Relaxed structures from a DFT study of these cases:
- the reaction Hf(OtBu)4 → Hf(OtBu)3* + OtBu* (Hf(OtBu)4 = tetrakis(tert-butoxo)hafnium) on amorphous Al2O3 with 7.2 OH per nm²
- the reaction O-H* + Hf(OtBu)4 → O-Hf(OtBu)3* + tBuOH (Hf(OtBu)4 = tetrakis(tert-butoxo)hafnium) on amorphous Al2O3 with 7.2 OH per nm²
- tetrakis(tert-butoxo)hafnium adsorbed on amorphous Al2O3 with 7.2 OH per nm²

They can include metastable forms and reference structures, such as a clean host or a free molecule. Learned potentials proposed many of the starting structures, and made any amorphous part.

A slab (Al72C16H64HfO126), relaxed in r2SCAN+rVV10 with the first 104 atoms held:
279
Lattice="14.9465 0 0 -0.4733 14.8365 0 0 0 35" pbc="T T F"
H 10.179 3.767 6
H 2.469 11.185 6
H 1.038 0.044 6.198
H 8.275 7.462 6.198
H 3.041 3.541 6.731
H 10.277 10.959 6.731
O 0.355 0.411 6.761
O 10.582 3.503 6.828
O 7.592 7.829 6.761
O 2.872 10.921 6.828
H 12.92 3.476 7.071
H 5.21 10.894 7.071
O 3.419 3.941 7.52
O 10.655 11.36 7.52
H 5.532 0.909 7.611
H 12.769 8.327 7.611
O 12.959 4.206 7.703
H 6.51 6.627 7.696
O 5.249 11.624 7.703
H 13.746 14.045 7.696
O 0.908 3.279 7.923
O 9.609 5.759 7.856
O 8.144 10.697 7.923
O 1.899 13.177 7.856
O 2.869 1.349 8.008
O 5.553 1.782 8.013
O 10.106 8.767 8.008
O 12.79 9.2 8.013
O 9.796 0.95 8.106
Al 0.861 1.464 8.097
Al 9.611 2.621 8.104
O 7.967 3.343 8.13
Al 11.228 4.802 8.081
O 2.086 8.368 8.106
Al 8.097 8.882 8.097
Al 1.901 10.039 8.104
O 0.257 10.761 8.13
Al 3.518 12.22 8.081
O 6.422 5.827 8.281
O 13.659 13.245 8.281
Al 8.092 5.105 8.485
Al 0.382 12.523 8.485
Al 4.02 2.601 8.626
O 11.853 6.381 8.639
Al 11.257 10.019 8.626
O 4.143 13.8 8.639
O 14.058 1.818 8.656
O 6.348 9.236 8.656
Al 2.06 4.405 8.78
Al 10.14 7.227 8.85
Al 9.296 11.824 8.78
Al 2.43 14.646 8.85
Al 14.329 3.702 8.858
Al 6.62 11.12 8.858
O 3.364 5.818 9.201
O 10.6 13.236 9.201
Al 6.812 2.434 9.336
O 10.482 3.667 9.326
Al 14.048 9.853 9.336
O 2.772 11.086 9.326
Al 10.332 0.011 9.432
O 1.192 0.202 9.424
Al 2.622 7.429 9.432
O 8.428 7.62 9.424
O 5.396 3.583 9.509
O 0.506 5.039 9.528
Al 5.085 5.312 9.5
O 12.633 11.001 9.509
O 7.743 12.458 9.528
Al 12.322 12.73 9.5
O 2.82 3.28 9.972
O 10.057 10.698 9.972
Al 12.64 7.015 10.114
Al 4.93 14.433 10.114
O 6.635 0.832 10.174
Al 13.199 1.684 10.16
O 8.344 5.219 10.245
O 13.872 8.251 10.174
Al 5.489 9.102 10.16
O 0.634 12.638 10.245
O 11.574 0.961 10.329
O 3.864 8.38 10.329
O 13.266 3.426 10.36
O 5.556 10.844 10.36
O 3.74 0.205 10.503
O 10.977 7.623 10.503
O 8.234 2.634 10.619
O 0.524 10.052 10.619
Al 7.493 6.852 10.739
O 1.411 7.275 10.674
Al -0.216 14.27 10.739
O 8.648 14.694 10.674
Al 9.451 3.925 10.782
Al 1.741 11.344 10.782
O 5.783 6.028 10.955
O 13.02 13.446 10.955
O 13.334 5.786 11.122
O 5.624 13.205 11.122
Al 0.322 5.853 11.183
Al 7.559 13.271 11.183
O 14.385 0.993 11.252
O 6.675 8.411 11.252
Al 7.978 1.094 11.604
Al 0.268 8.512 11.604
Al 2.671 3.549 11.646
Al 9.885 10.982 11.646
Al 12.513 4.324 11.705
Al 4.801 11.746 11.709
O 2.994 11.891 11.94
O 10.706 4.462 11.957
Al 2.934 0.404 12.088
Al 11.048 0.919 12.078
Al 10.18 7.838 12.091
Al 3.353 8.339 12.077
O 1.14 4.368 12.212
O 8.626 6.934 12.209
O 8.359 11.812 12.222
O 0.903 14.373 12.182
O 4.012 4.34 12.507
O 11.253 11.75 12.496
O 9.55 1.709 12.559
O 2.859 2.095 12.576
O 0.144 6.92 12.62
O 1.848 9.121 12.567
O 10.064 9.53 12.59
O 7.382 14.34 12.619
O 6.598 1.686 12.743
O 12.358 2.04 12.662
Al 5.188 5.752 12.688
O 4.655 9.445 12.662
Al 12.417 13.179 12.677
O 13.921 9.112 12.814
Al 13.963 1.241 12.902
Al 6.249 8.664 12.903
O 3.714 6.919 13.063
O 10.951 14.331 13.05
O 11.394 7.219 13.179
O 6.646 4.763 13.32
O 13.912 12.198 13.304
O 3.596 14.57 13.262
O 12.693 4.54 13.515
O 6.231 7.066 13.532
O 5.006 11.926 13.489
O 13.457 14.475 13.51
Al 7.82 6.282 13.703
Al 0.128 13.736 13.682
Al 5.406 0.763 13.785
Al 6.647 3.095 13.807
Al 10.835 4.844 13.816
Al 12.67 8.206 13.804
Al 13.849 10.559 13.79
Al 3.222 12.356 13.824
O 14.453 2.538 13.949
Al 0.708 3.809 13.903
Al 7.872 11.318 13.917
O 6.796 9.926 13.968
Al 10.883 10.842 14.037
Al 3.686 3.438 14.051
Al 9.491 2.046 14.304
O 9.109 5.155 14.342
Al 0.35 6.865 14.32
Al 1.847 9.485 14.29
O 1.499 12.741 14.332
Al 7.543 14.299 14.323
Al 4.874 10.29 14.431
O 5.068 2.448 14.514
Al 12.569 2.785 14.458
O 10.805 3.166 14.546
O 12.308 9.888 14.495
O 3.094 10.643 14.549
H 8.682 4.24 14.649
O 8.08 2.922 14.774
O 2.095 3.106 14.815
O 0.123 5.195 14.81
O 0.403 10.432 14.789
O 9.271 10.561 14.796
H 0.808 11.364 14.807
O 1.224 0.183 14.86
O 9.5 0.327 14.851
O 3.976 5.107 14.913
Al 3.523 7.007 14.926
O 13.641 7.216 14.931
O 8.568 7.456 14.909
O 1.773 7.782 14.887
O 11.2 12.493 14.898
O 7.362 12.661 14.926
Al 10.731 14.392 14.917
O 5.926 14.707 14.926
Al 13.168 5.43 15.09
O 12.309 1.086 15.17
O 4.576 8.554 15.155
O 11.39 5.754 15.338
O 3.726 13.176 15.492
Al 2.106 14.009 15.534
Al 8.749 9.059 15.623
Al 5.53 13.004 15.664
Al 1.705 1.621 15.784
Al 9.868 6.528 15.849
H 4.018 5.062 15.885
H 11.217 12.449 15.871
O 13.124 3.791 15.951
O 5.432 11.156 15.97
H 12.615 0.967 16.078
H 4.746 8.52 16.107
H 13.942 3.426 16.345
O 10.281 8.316 16.321
O 3.152 0.712 16.371
H 6.216 10.718 16.364
H 5.938 3.869 16.503
O 3.585 6.751 16.704
O 10.821 14.083 16.682
H 5.155 1.647 16.777
O 7.579 9.543 16.809
O 0.508 2.253 16.884
H 8.063 14.714 16.944
H 2.851 10.841 17.012
H 3.522 3.48 17.125
H 10.8 8.594 17.075
H 2.821 7.004 17.219
O 1.62 13.504 17.205
O 9.181 5.889 17.29
H 7.896 12.29 17.295
H 10.201 14.522 17.263
H 1.525 12.58 17.45
O 5.54 13.655 17.405
H 7.351 8.915 17.497
H 7.231 3.334 17.573
C 6.23 3.766 17.55
H 9.388 4.998 17.566
O 5.283 1.544 17.735
H 0.325 1.764 17.687
H 7.471 1.01 17.784
C 8.044 0.094 17.891
H 6.271 4.766 17.985
H 2.4 9.472 18.041
C 2.399 10.563 17.967
H 1.345 10.866 17.991
Hf 3.49 14.289 17.977
C 3.823 3.445 18.176
C 5.235 2.898 18.308
H 5.08 10.608 18.269
C 7.491 12.482 18.29
C 6.679 13.769 18.317
H 8.823 0.245 18.645
H 3.768 4.463 18.566
H 6.895 11.627 18.598
H 3.115 2.807 18.7
O 3.393 12.561 18.912
H 8.337 12.574 18.975
C 3.192 11.176 19.128
C 4.548 10.478 19.21
H 4.419 9.41 19.4
O 3.281 0.471 19.468
H 0.652 0.073 19.567
C 6.132 14.01 19.719
H 6.001 0.083 19.758
H 6.682 2.405 19.831
C 5.653 2.761 19.759
H 5.144 10.9 20.021
H 1.025 13.433 20.029
H 5.525 13.169 20.05
H 5.593 3.735 20.248
H 4.996 2.066 20.279
H 1.517 2.302 20.261
C 2.438 10.962 20.44
H 1.459 11.442 20.414
H 6.955 14.147 20.423
C 0.758 14.434 20.362
H 2.289 9.895 20.62
C 2.49 0.407 20.651
C 2.102 1.828 21.052
H 2.987 2.439 21.237
H 3.003 11.374 21.277
H 0.129 14.357 21.252
H 3.179 13.603 21.419
C 2.852 14.59 21.747
H 4.21 0.359 21.959
H 1.499 1.812 21.962
H 2.277 14.485 22.67

A slab (Al72C12H54HfO125), relaxed in r2SCAN+rVV10 with the first 104 atoms held:
264
Lattice="14.9465 0 0 -0.4733 14.8365 0 0 0 35" pbc="T T F"
H 10.179 3.767 6
H 2.469 11.185 6
H 1.038 0.044 6.198
H 8.275 7.462 6.198
H 3.041 3.541 6.731
H 10.277 10.959 6.731
O 0.355 0.411 6.761
O 10.582 3.503 6.828
O 7.592 7.829 6.761
O 2.872 10.921 6.828
H 12.92 3.476 7.071
H 5.21 10.894 7.071
O 3.419 3.941 7.52
O 10.655 11.36 7.52
H 5.532 0.909 7.611
H 12.769 8.327 7.611
O 12.959 4.206 7.703
H 6.51 6.627 7.696
O 5.249 11.624 7.703
H 13.746 14.045 7.696
O 0.908 3.279 7.923
O 9.609 5.759 7.856
O 8.144 10.697 7.923
O 1.899 13.177 7.856
O 2.869 1.349 8.008
O 5.553 1.782 8.013
O 10.106 8.767 8.008
O 12.79 9.2 8.013
O 9.796 0.95 8.106
Al 0.861 1.464 8.097
Al 9.611 2.621 8.104
O 7.967 3.343 8.13
Al 11.228 4.802 8.081
O 2.086 8.368 8.106
Al 8.097 8.882 8.097
Al 1.901 10.039 8.104
O 0.257 10.761 8.13
Al 3.518 12.22 8.081
O 6.422 5.827 8.281
O 13.659 13.245 8.281
Al 8.092 5.105 8.485
Al 0.382 12.523 8.485
Al 4.02 2.601 8.626
O 11.853 6.381 8.639
Al 11.257 10.019 8.626
O 4.143 13.8 8.639
O 14.058 1.818 8.656
O 6.348 9.236 8.656
Al 2.06 4.405 8.78
Al 10.14 7.227 8.85
Al 9.296 11.824 8.78
Al 2.43 14.646 8.85
Al 14.329 3.702 8.858
Al 6.62 11.12 8.858
O 3.364 5.818 9.201
O 10.6 13.236 9.201
Al 6.812 2.434 9.336
O 10.482 3.667 9.326
Al 14.048 9.853 9.336
O 2.772 11.086 9.326
Al 10.332 0.011 9.432
O 1.192 0.202 9.424
Al 2.622 7.429 9.432
O 8.428 7.62 9.424
O 5.396 3.583 9.509
O 0.506 5.039 9.528
Al 5.085 5.312 9.5
O 12.633 11.001 9.509
O 7.743 12.458 9.528
Al 12.322 12.73 9.5
O 2.82 3.28 9.972
O 10.057 10.698 9.972
Al 12.64 7.015 10.114
Al 4.93 14.433 10.114
O 6.635 0.832 10.174
Al 13.199 1.684 10.16
O 8.344 5.219 10.245
O 13.872 8.251 10.174
Al 5.489 9.102 10.16
O 0.634 12.638 10.245
O 11.574 0.961 10.329
O 3.864 8.38 10.329
O 13.266 3.426 10.36
O 5.556 10.844 10.36
O 3.74 0.205 10.503
O 10.977 7.623 10.503
O 8.234 2.634 10.619
O 0.524 10.052 10.619
Al 7.493 6.852 10.739
O 1.411 7.275 10.674
Al -0.216 14.27 10.739
O 8.648 14.694 10.674
Al 9.451 3.925 10.782
Al 1.741 11.344 10.782
O 5.783 6.028 10.955
O 13.02 13.446 10.955
O 13.334 5.786 11.122
O 5.624 13.205 11.122
Al 0.322 5.853 11.183
Al 7.559 13.271 11.183
O 14.385 0.993 11.252
O 6.675 8.411 11.252
Al 7.978 1.094 11.604
Al 0.268 8.512 11.604
Al 9.892 10.981 11.644
Al 2.672 3.541 11.651
Al 12.512 4.325 11.705
Al 4.806 11.745 11.72
O 2.999 11.891 11.944
O 10.704 4.463 11.957
Al 2.929 0.395 12.089
Al 11.043 0.922 12.078
Al 10.181 7.839 12.091
Al 3.35 8.342 12.077
O 1.138 4.369 12.208
O 8.626 6.935 12.208
O 8.365 11.806 12.212
O 0.898 14.364 12.179
O 4.001 4.349 12.52
O 11.255 11.75 12.5
O 9.547 1.71 12.563
O 2.849 2.079 12.565
O 0.145 6.924 12.619
O 1.849 9.13 12.566
O 10.064 9.531 12.59
O 7.39 14.338 12.607
O 12.354 2.04 12.66
Al 5.189 5.755 12.688
O 4.651 9.465 12.659
Al 12.409 13.183 12.674
O 6.601 1.676 12.754
O 13.922 9.116 12.816
Al 13.962 1.247 12.899
Al 6.244 8.665 12.901
O 3.717 6.928 13.07
O 10.938 14.331 13.051
O 11.396 7.223 13.177
O 6.649 4.767 13.312
O 13.907 12.203 13.309
O 3.57 14.551 13.295
O 12.69 4.541 13.514
O 6.232 7.07 13.532
O 4.994 11.958 13.524
O 13.441 14.479 13.501
Al 7.822 6.286 13.703
Al 0.11 13.739 13.675
Al 5.382 0.779 13.809
Al 6.643 3.098 13.808
Al 10.833 4.846 13.817
Al 12.671 8.207 13.806
Al 13.845 10.562 13.791
Al 3.207 12.372 13.819
O 14.45 2.546 13.942
Al 0.706 3.815 13.896
Al 7.89 11.297 13.899
O 6.786 9.934 13.956
Al 10.884 10.843 14.042
Al 3.697 3.472 14.08
Al 9.486 2.052 14.307
Al 0.349 6.869 14.321
Al 1.844 9.491 14.29
O 1.497 12.755 14.323
Al 7.545 14.301 14.304
O 9.108 5.16 14.351
Al 4.864 10.286 14.436
O 5.067 2.467 14.497
Al 12.568 2.789 14.456
O 10.803 3.168 14.546
O 12.309 9.891 14.497
O 3.086 10.659 14.556
H 8.675 4.237 14.651
O 1.188 0.199 14.847
O 8.08 2.937 14.776
O 2.098 3.123 14.806
O 0.12 5.199 14.805
O 0.398 10.435 14.793
O 9.274 10.551 14.801
H 0.798 11.364 14.821
O 9.486 0.331 14.862
O 3.992 5.122 14.938
Al 3.516 7.007 14.937
O 13.64 7.219 14.932
O 8.575 7.465 14.903
O 1.769 7.791 14.884
O 11.186 12.496 14.905
O 7.366 12.649 14.878
Al 10.723 14.399 14.916
O 5.92 14.679 14.894
Al 13.167 5.432 15.09
O 12.302 1.089 15.168
O 4.57 8.557 15.152
O 11.391 5.757 15.335
Al 2.065 14.032 15.508
Al 8.761 9.053 15.641
Al 5.565 12.959 15.575
O 3.726 13.188 15.575
Al 1.717 1.631 15.765
Al 9.864 6.519 15.85
O 13.126 3.791 15.949
H 4.037 5.059 15.91
H 11.198 12.456 15.879
O 5.432 11.137 15.97
H 12.564 0.986 16.091
H 4.777 8.511 16.096
O 3.16 0.705 16.323
H 13.951 3.431 16.334
O 10.283 8.306 16.341
H 6.211 10.698 16.374
O 3.562 6.75 16.708
O 10.805 14.105 16.685
O 7.581 9.54 16.82
H 8.143 0.504 16.943
O 0.526 2.269 16.87
H 8.243 12.827 16.989
H 10.777 8.559 17.12
H 2.88 7.145 17.25
H 2.798 10.69 17.191
O 1.582 13.488 17.172
H 10.144 14.513 17.244
O 9.182 5.905 17.3
O 5.625 13.607 17.338
H 1.429 12.566 17.392
H 3.664 2.907 17.53
H 9.256 4.981 17.532
H 7.356 8.906 17.503
H 0.261 1.726 17.613
Hf 3.605 14.102 17.759
H 5.39 2.833 17.899
C 7.768 0.408 17.962
C 7.826 12.78 17.993
H 6.975 1.144 18.102
H 1.29 10.921 18.137
H 7.413 11.782 18.147
C 2.318 10.542 18.164
C 6.767 13.843 18.24
C 4.402 3.027 18.323
H 2.238 9.469 18.352
H 5.044 10.552 18.505
H 8.58 0.645 18.654
H 4.371 4.061 18.676
H 8.643 12.916 18.704
O 3.426 12.556 18.915
O 4.21 0.719 18.999
H 1.974 2.129 19.165
C 3.141 11.218 19.268
C 4.461 10.462 19.424
C 4.106 2.058 19.467
H 4.28 9.405 19.627
C 6.307 13.736 19.689
H 5.925 12.739 19.895
H 5.533 14.463 19.927
C 2.686 2.26 19.983
H 6.134 2.091 20.224
H 5.042 10.872 20.251
H 7.162 13.924 20.34
H 2.559 3.266 20.387
H 1.435 11.783 20.466
C 5.118 2.239 20.594
C 2.366 11.225 20.582
H 2.464 1.535 20.768
H 2.128 10.208 20.903
H 5.05 3.245 21.013
H 4.93 1.516 21.39
H 2.96 11.706 21.361
